Relaxed structures from a DFT study of S on O's site next to a vacancy of O in Ga2O3 (C2/m); on the O site with 3 Ga at 1.84 to 1.94 Å

They can include metastable forms, forms that only their symmetry keeps from distorting, and reference structures, such as a clean host or a free molecule. Many lattices were held, and may come from another functional. Learned potentials proposed many of the starting structures, and made any amorphous part.

A supercell with the defect (68 Ga, 100 O and 1 S atoms), relaxed in r2SCAN:
169
Lattice="-3.3507 -4.5598 -11.2842 -1.3888 -12.1593 5.641 -10.8679 6.0797 -5.6454" pbc="T T T"
Ga -13.529 1.525 -15.266
O -13.069 -4.559 -13.491
O -13.058 -1.522 -13.492
O -13.052 1.513 -13.491
Ga -10.184 -3.052 -12.953
Ga -10.192 -0.007 -12.949
O -9.203 -1.529 -12.66
O -9.195 -4.569 -12.601
Ga -13.447 -3.031 -12.351
Ga -13.435 -6.083 -12.349
Ga -13.425 -0.003 -12.33
O -11.518 -6.032 -11.651
O -5.362 -4.549 -11.664
O -11.526 -3.08 -11.643
O -11.526 -0.024 -11.644
O -7.436 -6.056 -11.018
O -13.556 -7.57 -10.927
O -13.627 -4.562 -10.937
O -7.446 -3.052 -10.936
O -13.57 -1.542 -10.924
Ga -11.675 -7.592 -10.253
Ga -5.555 -6.076 -10.252
Ga -11.806 -4.554 -10.287
Ga -5.548 -3.024 -10.256
Ga -11.669 -1.532 -10.253
Ga -11.674 -10.625 -10.233
Ga -11.688 1.503 -10.243
O -9.783 -7.484 -9.987
O -3.634 -6.078 -9.938
Ga -8.977 -5.769 -9.919
O -9.769 -1.631 -9.924
O -9.782 1.461 -9.913
Ga -8.784 -9.006 -9.611
Ga -8.855 -3.261 -9.648
Ga -8.799 -0.088 -9.631
O -12.038 -12.147 -9.082
O -12.03 -9.095 -9.083
O -5.807 -7.628 -9.112
O -11.977 -6.038 -9.093
O -5.808 -4.529 -9.11
O -11.99 -3.076 -9.092
O -5.9 -1.515 -9.084
O -12.036 -0.025 -9.086
O -12.028 3.028 -9.093
S -7.914 -6.096 -7.984
O -8.342 -3.01 -7.861
O -8.313 0.009 -7.863
O -8.324 -12.185 -7.849
O -8.336 -9.163 -7.83
Ga -5.462 -10.638 -7.307
Ga -11.578 -9.13 -7.307
Ga -5.488 -7.591 -7.3
Ga -11.551 -6.074 -7.299
Ga -5.465 -4.564 -7.302
Ga -11.561 -3.035 -7.3
Ga -5.435 -1.525 -7.312
Ga -11.575 0.005 -7.309
Ga -11.567 3.043 -7.317
O -4.463 -12.16 -7.019
O -10.588 -10.65 -7.007
O -4.475 -9.115 -7.008
O -10.584 -7.608 -7.011
O -4.464 -6.085 -6.994
O -10.556 -4.553 -7.031
O -4.443 -3.044 -7.014
O -10.581 -1.511 -7.01
O -10.574 1.521 -7.027
O -10.559 4.555 -7.031
Ga -8.684 -13.703 -6.677
Ga -8.676 -10.682 -6.69
Ga -2.54 -3.045 -6.696
Ga -8.66 -1.498 -6.716
Ga -8.67 1.521 -6.692
Ga -8.701 -7.7 -6.584
Ga -8.665 -4.467 -6.599
O -6.782 -13.683 -6.007
O -6.789 -10.658 -5.992
O -12.91 -9.133 -6.004
O -12.893 -6.079 -6.01
O -6.773 -1.509 -6.008
O -6.776 1.524 -6.001
O -6.752 -7.661 -5.912
O -6.732 -4.496 -5.916
O -8.846 -12.182 -5.288
O -8.851 -9.157 -5.255
O -2.705 -4.57 -5.283
O -8.835 -3.017 -5.264
O -2.69 -1.516 -5.303
O -8.829 0.001 -5.299
O -8.828 3.039 -5.281
O -8.828 -6.086 -5.237
Ga -6.955 -12.165 -4.602
Ga -6.938 -9.127 -4.563
Ga -13.065 -7.61 -4.607
Ga -6.946 -6.081 -4.554
Ga -6.916 -3.03 -4.578
Ga -6.938 0.009 -4.623
Ga -6.945 3.048 -4.594
O -5.015 -15.182 -4.295
O -5.045 -12.166 -4.272
O -11.158 -7.624 -4.275
O -11.156 -4.574 -4.281
O -5.016 -3.019 -4.257
O -11.166 -1.528 -4.269
O -5.035 0.019 -4.274
O -11.145 1.503 -4.297
O -5.037 -9.115 -4.236
O -5.035 -6.076 -4.244
Ga -4.033 -13.672 -3.981
Ga -4.079 -10.643 -3.961
Ga -10.199 -9.167 -3.959
Ga -4.038 -7.594 -3.969
Ga -10.171 -6.1 -3.953
Ga -4.04 -4.551 -3.976
Ga -10.179 -3.049 -3.968
Ga -4.024 -1.496 -4.002
Ga -10.16 -0.012 -3.991
Ga -10.182 3.037 -3.987
O -7.305 -1.502 -3.453
O -7.293 -10.649 -3.431
O -7.312 -7.605 -3.402
O -7.305 -4.549 -3.411
O -7.296 1.517 -3.442
O -3.549 -13.678 -2.211
O -3.552 -10.642 -2.205
O -9.698 -9.123 -2.198
O -3.556 -7.599 -2.196
O -9.699 -6.083 -2.186
O -3.566 -4.559 -2.202
O -9.691 -3.037 -2.2
O -3.538 -1.51 -2.244
O -3.578 1.523 -2.222
Ga -6.826 -10.647 -1.658
Ga -6.837 -1.52 -1.69
Ga -6.824 -7.605 -1.641
Ga -6.819 -4.559 -1.648
O -5.823 -12.164 -1.373
O -5.827 -9.128 -1.366
O -5.83 -6.082 -1.357
O -11.948 -4.551 -1.389
O -5.831 -3.028 -1.399
Ga -3.914 -3.021 -1.062
Ga -3.884 -0.001 -1.077
Ga -3.916 -12.162 -1.049
Ga -3.922 -9.119 -1.041
Ga -10.05 -7.602 -1.031
Ga -3.927 -6.072 -1.034
Ga -10.049 -4.562 -1.038
O -2.032 -9.121 -0.358
O -2.04 -6.077 -0.356
O -8.165 -4.546 -0.356
O -2.031 -3.036 -0.376
O -8.162 -7.593 -0.344
O -4.086 -10.638 0.352
O -4.094 -7.595 0.36
O -10.214 -6.068 0.365
O -4.095 -4.533 0.362
Ga -2.199 -10.646 1.041
Ga -2.191 -4.571 1.028
Ga -2.208 -7.603 1.05
O -6.425 -9.087 1.363
O -6.415 -6.01 1.379
Ga -5.432 -10.61 1.647
Ga -5.439 -7.55 1.662
O -2.542 -12.166 2.195
O -2.555 -9.129 2.198
O -2.561 -6.085 2.2
Ga -2.066 -12.16 3.969
Ga -2.101 -9.124 3.975
